Relaxed structures from a DFT study of MeNH2 adsorbed on bare Mo(110)

They can include metastable forms and reference structures, such as a clean host or a free molecule. Learned potentials proposed many of the starting structures, and made any amorphous part.

A slab (CH5Mo64N), relaxed in r2SCAN+rVV10 with the first 32 atoms held:
71
Lattice="10.8912 0 0 -3.6304 10.2683 0 0 0 24" pbc="T T F"
Mo 0.908 1.284 5
Mo 3.63 1.284 5
Mo 6.353 1.284 5
Mo 9.076 1.284 5
Mo 0 3.851 5
Mo 2.723 3.851 5
Mo 5.446 3.851 5
Mo 8.168 3.851 5
Mo -0.908 6.418 5
Mo 1.815 6.418 5
Mo 4.538 6.418 5
Mo 7.261 6.418 5
Mo -1.815 8.985 5
Mo 0.908 8.985 5
Mo 3.63 8.985 5
Mo 6.353 8.985 5
Mo 0 0 7.223
Mo 2.723 0 7.223
Mo 5.446 0 7.223
Mo 8.168 0 7.223
Mo -0.908 2.567 7.223
Mo 1.815 2.567 7.223
Mo 4.538 2.567 7.223
Mo 7.261 2.567 7.223
Mo -1.815 5.134 7.223
Mo 0.908 5.134 7.223
Mo 3.63 5.134 7.223
Mo 6.353 5.134 7.223
Mo -2.723 7.701 7.223
Mo 0 7.701 7.223
Mo 2.723 7.701 7.223
Mo 5.446 7.701 7.223
Mo 3.629 1.283 9.45
Mo 5.447 3.851 9.449
Mo 1.814 6.416 9.447
Mo -1.815 8.986 9.45
Mo 3.631 8.986 9.446
Mo 0.907 1.282 9.456
Mo 6.352 1.287 9.452
Mo 9.074 1.281 9.456
Mo 2.724 3.847 9.454
Mo 0.001 3.852 9.455
Mo 8.169 3.851 9.455
Mo -0.91 6.417 9.452
Mo 4.522 6.43 9.462
Mo 7.26 6.417 9.45
Mo 0.924 8.973 9.46
Mo 6.357 8.985 9.453
Mo 0.005 0 11.589
Mo 5.45 0.011 11.567
Mo 8.176 0.016 11.576
Mo -0.906 2.568 11.592
Mo 1.817 2.564 11.592
Mo 4.538 2.567 11.589
Mo 7.258 2.571 11.59
Mo 0.899 5.121 11.581
Mo 3.626 5.119 11.566
Mo 6.354 5.132 11.589
Mo 9.074 5.134 11.591
Mo -2.722 7.701 11.588
Mo -0.01 7.693 11.568
Mo 5.455 7.704 11.571
Mo -0.905 10.267 11.59
Mo 2.726 7.706 11.724
N 2.713 7.672 14.017
H 2.494 6.707 14.254
H 1.887 8.213 14.265
H 4.754 7.571 14.51
H 4.046 9.19 14.593
C 3.869 8.137 14.81
H 3.702 8.004 15.882

A slab (CH5Mo64N), relaxed in r2SCAN+rVV10 with the first 32 atoms held:
71
Lattice="10.8912 0 0 -3.6304 10.2683 0 0 0 24" pbc="T T F"
Mo 0.908 1.284 5
Mo 3.63 1.284 5
Mo 6.353 1.284 5
Mo 9.076 1.284 5
Mo 0 3.851 5
Mo 2.723 3.851 5
Mo 5.446 3.851 5
Mo 8.168 3.851 5
Mo -0.908 6.418 5
Mo 1.815 6.418 5
Mo 4.538 6.418 5
Mo 7.261 6.418 5
Mo -1.815 8.985 5
Mo 0.908 8.985 5
Mo 3.63 8.985 5
Mo 6.353 8.985 5
Mo 0 0 7.223
Mo 2.723 0 7.223
Mo 5.446 0 7.223
Mo 8.168 0 7.223
Mo -0.908 2.567 7.223
Mo 1.815 2.567 7.223
Mo 4.538 2.567 7.223
Mo 7.261 2.567 7.223
Mo -1.815 5.134 7.223
Mo 0.908 5.134 7.223
Mo 3.63 5.134 7.223
Mo 6.353 5.134 7.223
Mo -2.723 7.701 7.223
Mo 0 7.701 7.223
Mo 2.723 7.701 7.223
Mo 5.446 7.701 7.223
Mo 9.077 1.284 9.45
Mo 0 3.849 9.45
Mo 5.445 3.849 9.447
Mo 7.262 6.419 9.446
Mo 0.908 1.283 9.454
Mo 3.631 1.286 9.455
Mo 6.355 1.282 9.456
Mo 2.719 3.849 9.452
Mo 8.152 3.862 9.459
Mo -0.906 6.417 9.455
Mo 1.815 6.419 9.45
Mo 4.554 6.406 9.459
Mo -1.817 8.983 9.455
Mo 0.908 8.985 9.456
Mo 3.629 8.984 9.45
Mo 6.353 8.989 9.452
Mo -0.001 0.002 11.591
Mo 2.722 0.001 11.591
Mo 8.169 -0.001 11.588
Mo -0.905 2.566 11.582
Mo 1.813 2.567 11.591
Mo 4.527 2.557 11.581
Mo 7.254 2.559 11.571
Mo -1.81 5.144 11.57
Mo 0.908 5.134 11.589
Mo 3.618 5.128 11.564
Mo -2.716 7.715 11.581
Mo 0.004 7.7 11.591
Mo 2.723 7.701 11.591
Mo 5.448 7.714 11.565
Mo 1.817 10.264 11.591
Mo 6.364 5.127 11.725
N 6.322 5.158 14.019
H 5.382 4.858 14.262
H 6.383 6.142 14.269
H 7.226 3.332 14.542
H 8.31 4.726 14.556
C 7.305 4.387 14.809
H 7.138 4.505 15.883

A slab (CH5Mo64N), relaxed in r2SCAN+rVV10 with the first 32 atoms held:
71
Lattice="10.8912 0 0 -3.6304 10.2683 0 0 0 24" pbc="T T F"
Mo 0.908 1.284 5
Mo 3.63 1.284 5
Mo 6.353 1.284 5
Mo 9.076 1.284 5
Mo 0 3.851 5
Mo 2.723 3.851 5
Mo 5.446 3.851 5
Mo 8.168 3.851 5
Mo -0.908 6.418 5
Mo 1.815 6.418 5
Mo 4.538 6.418 5
Mo 7.261 6.418 5
Mo -1.815 8.985 5
Mo 0.908 8.985 5
Mo 3.63 8.985 5
Mo 6.353 8.985 5
Mo 0 0 7.223
Mo 2.723 0 7.223
Mo 5.446 0 7.223
Mo 8.168 0 7.223
Mo -0.908 2.567 7.223
Mo 1.815 2.567 7.223
Mo 4.538 2.567 7.223
Mo 7.261 2.567 7.223
Mo -1.815 5.134 7.223
Mo 0.908 5.134 7.223
Mo 3.63 5.134 7.223
Mo 6.353 5.134 7.223
Mo -2.723 7.701 7.223
Mo 0 7.701 7.223
Mo 2.723 7.701 7.223
Mo 5.446 7.701 7.223
Mo 6.355 1.284 9.45
Mo 2.722 3.849 9.446
Mo 8.168 3.85 9.45
Mo -0.907 6.418 9.45
Mo 4.54 6.419 9.447
Mo 0.906 8.984 9.449
Mo 0.909 1.286 9.456
Mo 3.631 1.28 9.452
Mo 9.076 1.284 9.456
Mo -0.004 3.851 9.454
Mo 5.43 3.862 9.459
Mo 1.831 6.405 9.462
Mo 7.264 6.418 9.452
Mo -1.815 8.985 9.454
Mo 3.63 8.988 9.454
Mo 6.352 8.983 9.455
Mo 5.445 0.001 11.589
Mo 8.168 0.003 11.592
Mo 1.808 2.55 11.576
Mo 4.533 2.557 11.568
Mo 7.258 2.568 11.59
Mo 9.978 2.566 11.59
Mo 0.897 5.131 11.571
Mo 6.362 5.142 11.569
Mo 9.075 5.134 11.588
Mo -2.72 7.701 11.59
Mo -0.001 7.704 11.589
Mo 2.727 7.717 11.565
Mo 5.454 7.714 11.581
Mo -0.905 10.264 11.59
Mo 7.259 10.267 11.592
Mo 3.629 5.127 11.724
N 3.621 5.175 14.016
H 4.437 4.623 14.273
H 3.852 6.138 14.252
H 1.579 5.316 14.493
H 2.254 3.683 14.58
C 2.45 4.732 14.799
H 2.61 4.861 15.873

A slab (CH5Mo64N), relaxed in r2SCAN+rVV10 with the first 32 atoms held:
71
Lattice="10.8912 0 0 -3.6304 10.2683 0 0 0 24" pbc="T T F"
Mo 0.908 1.284 5
Mo 3.63 1.284 5
Mo 6.353 1.284 5
Mo 9.076 1.284 5
Mo 0 3.851 5
Mo 2.723 3.851 5
Mo 5.446 3.851 5
Mo 8.168 3.851 5
Mo -0.908 6.418 5
Mo 1.815 6.418 5
Mo 4.538 6.418 5
Mo 7.261 6.418 5
Mo -1.815 8.985 5
Mo 0.908 8.985 5
Mo 3.63 8.985 5
Mo 6.353 8.985 5
Mo 0 0 7.223
Mo 2.723 0 7.223
Mo 5.446 0 7.223
Mo 8.168 0 7.223
Mo -0.908 2.567 7.223
Mo 1.815 2.567 7.223
Mo 4.538 2.567 7.223
Mo 7.261 2.567 7.223
Mo -1.815 5.134 7.223
Mo 0.908 5.134 7.223
Mo 3.63 5.134 7.223
Mo 6.353 5.134 7.223
Mo -2.723 7.701 7.223
Mo 0 7.701 7.223
Mo 2.723 7.701 7.223
Mo 5.446 7.701 7.223
Mo 3.631 1.284 9.45
Mo -0.001 3.849 9.447
Mo 5.446 3.849 9.45
Mo 1.816 6.418 9.446
Mo 7.261 6.419 9.449
Mo 0.908 1.28 9.452
Mo 6.353 1.283 9.456
Mo 9.077 1.285 9.455
Mo 2.707 3.862 9.459
Mo 8.165 3.85 9.454
Mo -0.89 6.406 9.462
Mo 4.541 6.418 9.452
Mo -1.816 8.984 9.45
Mo 0.906 8.988 9.454
Mo 3.629 8.982 9.456
Mo 6.353 8.985 9.454
Mo 2.723 0.001 11.588
Mo 5.444 0.005 11.59
Mo 8.169 0.002 11.592
Mo 1.811 2.555 11.568
Mo 4.536 2.569 11.59
Mo 7.257 2.567 11.592
Mo 9.974 2.555 11.581
Mo 3.639 5.142 11.568
Mo 6.352 5.134 11.589
Mo 9.063 5.125 11.565
Mo -0.001 7.711 11.571
Mo 2.736 7.714 11.575
Mo 5.451 7.7 11.59
Mo 8.166 7.701 11.589
Mo -3.629 10.266 11.59
Mo 0.914 5.137 11.724
N 0.877 5.124 14.016
H 1.671 4.54 14.269
H 0.049 4.584 14.254
H 0.062 7 14.501
H 1.827 6.912 14.578
C 0.906 6.375 14.801
H 0.845 6.179 15.875

A slab (CH5Mo64N), relaxed in rev-vdW-DF2 with the first 32 atoms held:
71
Lattice="10.9054 0 0 -3.6351 10.2817 0 0 0 24.0312" pbc="T T F"
Mo 0.909 1.286 5.007
Mo 3.635 1.286 5.007
Mo 6.361 1.286 5.007
Mo 9.088 1.286 5.007
Mo 0 3.856 5.007
Mo 2.727 3.856 5.007
Mo 5.453 3.856 5.007
Mo 8.179 3.856 5.007
Mo -0.909 6.426 5.007
Mo 1.817 6.426 5.007
Mo 4.544 6.426 5.007
Mo 7.27 6.426 5.007
Mo -1.817 8.997 5.007
Mo 0.909 8.997 5.007
Mo 3.635 8.997 5.007
Mo 6.361 8.997 5.007
Mo 0 0 7.232
Mo 2.727 0 7.232
Mo 5.453 0 7.232
Mo 8.179 0 7.232
Mo -0.909 2.57 7.232
Mo 1.817 2.57 7.232
Mo 4.544 2.57 7.232
Mo 7.27 2.57 7.232
Mo -1.817 5.141 7.232
Mo 0.909 5.141 7.232
Mo 3.635 5.141 7.232
Mo 6.361 5.141 7.232
Mo -2.727 7.711 7.232
Mo 0 7.711 7.232
Mo 2.727 7.711 7.232
Mo 5.453 7.711 7.232
Mo 0.911 1.288 9.466
Mo 3.635 1.281 9.463
Mo 6.363 1.286 9.461
Mo 9.088 1.286 9.466
Mo -0.005 3.855 9.463
Mo 2.726 3.855 9.457
Mo 5.436 3.867 9.47
Mo 8.178 3.855 9.46
Mo -0.908 6.427 9.461
Mo 1.834 6.413 9.472
Mo 4.544 6.426 9.459
Mo 7.274 6.427 9.463
Mo -1.818 8.996 9.465
Mo 0.908 8.996 9.46
Mo 3.635 9 9.464
Mo 6.36 8.994 9.465
Mo 5.453 0 11.602
Mo 8.177 0.003 11.604
Mo 1.809 2.554 11.591
Mo 4.538 2.56 11.581
Mo 7.268 2.571 11.602
Mo 9.992 2.571 11.602
Mo -1.818 5.141 11.601
Mo 0.901 5.137 11.582
Mo 6.371 5.149 11.58
Mo -2.724 7.711 11.603
Mo -0.001 7.713 11.601
Mo 2.732 7.726 11.579
Mo 5.46 7.724 11.596
Mo -0.906 10.277 11.603
Mo 7.269 10.28 11.604
Mo 3.632 5.135 11.735
N 3.667 5.176 14.033
H 4.509 4.64 14.275
H 3.879 6.154 14.262
H 1.619 5.266 14.545
H 2.342 3.64 14.621
C 2.516 4.701 14.838
H 2.694 4.834 15.918

A slab (CH5Mo64N), relaxed in vdW-DF2 with the first 32 atoms held:
71
Lattice="11.1831 0 0 -3.7277 10.5435 0 0 0 24.6432" pbc="T T F"
Mo 0.932 1.318 5.134
Mo 3.727 1.318 5.134
Mo 6.523 1.318 5.134
Mo 9.319 1.318 5.134
Mo 0 3.954 5.134
Mo 2.796 3.954 5.134
Mo 5.592 3.954 5.134
Mo 8.387 3.954 5.134
Mo -0.932 6.59 5.134
Mo 1.864 6.59 5.134
Mo 4.66 6.59 5.134
Mo 7.456 6.59 5.134
Mo -1.864 9.226 5.134
Mo 0.932 9.226 5.134
Mo 3.727 9.226 5.134
Mo 6.523 9.226 5.134
Mo 0 0 7.417
Mo 2.796 0 7.417
Mo 5.592 0 7.417
Mo 8.387 0 7.417
Mo -0.932 2.636 7.417
Mo 1.864 2.636 7.417
Mo 4.66 2.636 7.417
Mo 7.456 2.636 7.417
Mo -1.864 5.272 7.417
Mo 0.932 5.272 7.417
Mo 3.727 5.272 7.417
Mo 6.523 5.272 7.417
Mo -2.796 7.907 7.417
Mo 0 7.907 7.417
Mo 2.796 7.907 7.417
Mo 5.592 7.907 7.417
Mo 0.934 1.321 9.71
Mo 3.728 1.314 9.707
Mo 6.525 1.319 9.705
Mo 9.32 1.318 9.71
Mo -0.005 3.953 9.707
Mo 2.796 3.954 9.703
Mo 5.572 3.968 9.717
Mo 8.387 3.952 9.705
Mo -0.932 6.591 9.705
Mo 1.883 6.575 9.718
Mo 4.659 6.589 9.706
Mo 7.46 6.591 9.707
Mo -1.864 9.226 9.71
Mo 0.93 9.225 9.705
Mo 3.727 9.23 9.708
Mo 6.522 9.223 9.709
Mo 5.592 0 11.9
Mo 8.386 0.004 11.901
Mo 1.855 2.619 11.889
Mo 4.654 2.625 11.876
Mo 7.453 2.637 11.899
Mo 10.246 2.637 11.898
Mo -1.864 5.272 11.899
Mo 0.925 5.266 11.876
Mo 6.538 5.282 11.874
Mo -2.792 7.909 11.9
Mo -0.001 7.91 11.898
Mo 2.802 7.924 11.877
Mo 5.601 7.923 11.892
Mo -0.93 10.54 11.899
Mo 7.455 10.542 11.902
Mo 3.722 5.27 12.048
N 3.82 5.309 14.438
H 4.651 4.761 14.668
H 4.056 6.275 14.665
H 2.463 3.813 15.085
H 1.796 5.453 15.054
C 2.675 4.859 15.302
H 2.908 4.975 16.363

A slab (CH5Mo64N), relaxed in RPBE with the first 32 atoms held:
71
Lattice="10.9969 0 0 -3.6656 10.3679 0 0 0 24.2328" pbc="T T F"
Mo 0.917 1.297 5.049
Mo 3.665 1.297 5.049
Mo 6.415 1.297 5.049
Mo 9.164 1.297 5.049
Mo 0 3.888 5.049
Mo 2.749 3.888 5.049
Mo 5.499 3.888 5.049
Mo 8.247 3.888 5.049
Mo -0.917 6.48 5.049
Mo 1.833 6.48 5.049
Mo 4.582 6.48 5.049
Mo 7.331 6.48 5.049
Mo -1.833 9.072 5.049
Mo 0.917 9.072 5.049
Mo 3.665 9.072 5.049
Mo 6.415 9.072 5.049
Mo 0 0 7.293
Mo 2.749 0 7.293
Mo 5.499 0 7.293
Mo 8.247 0 7.293
Mo -0.917 2.592 7.293
Mo 1.833 2.592 7.293
Mo 4.582 2.592 7.293
Mo 7.331 2.592 7.293
Mo -1.833 5.184 7.293
Mo 0.917 5.184 7.293
Mo 3.665 5.184 7.293
Mo 6.415 5.184 7.293
Mo -2.749 7.776 7.293
Mo 0 7.776 7.293
Mo 2.749 7.776 7.293
Mo 5.499 7.776 7.293
Mo 0.918 1.298 9.547
Mo 3.666 1.292 9.546
Mo 6.416 1.297 9.543
Mo 9.165 1.296 9.548
Mo -0.004 3.887 9.546
Mo 2.748 3.888 9.542
Mo 8.247 3.887 9.543
Mo -0.916 6.481 9.543
Mo 4.581 6.48 9.544
Mo 7.335 6.481 9.545
Mo -1.833 9.072 9.547
Mo 0.916 9.071 9.544
Mo 3.665 9.075 9.546
Mo 6.414 9.07 9.547
Mo 5.479 3.901 9.556
Mo 1.851 6.466 9.556
Mo 5.499 0 11.695
Mo 8.245 0.004 11.697
Mo 1.825 2.577 11.686
Mo 4.577 2.58 11.671
Mo 7.33 2.593 11.695
Mo 10.076 2.593 11.695
Mo -1.832 5.184 11.694
Mo 0.912 5.177 11.678
Mo 6.427 5.194 11.671
Mo -2.747 7.776 11.696
Mo -0.001 7.778 11.692
Mo 2.758 7.787 11.678
Mo 5.508 7.79 11.688
Mo -3.666 10.366 11.697
Mo -0.916 10.364 11.695
Mo 3.657 5.188 11.852
N 3.804 5.191 14.213
H 4.51 4.477 14.413
H 4.253 6.088 14.418
H 2.175 4.026 14.906
H 1.891 5.781 14.907
C 2.631 5 15.115
H 2.924 5.048 16.176
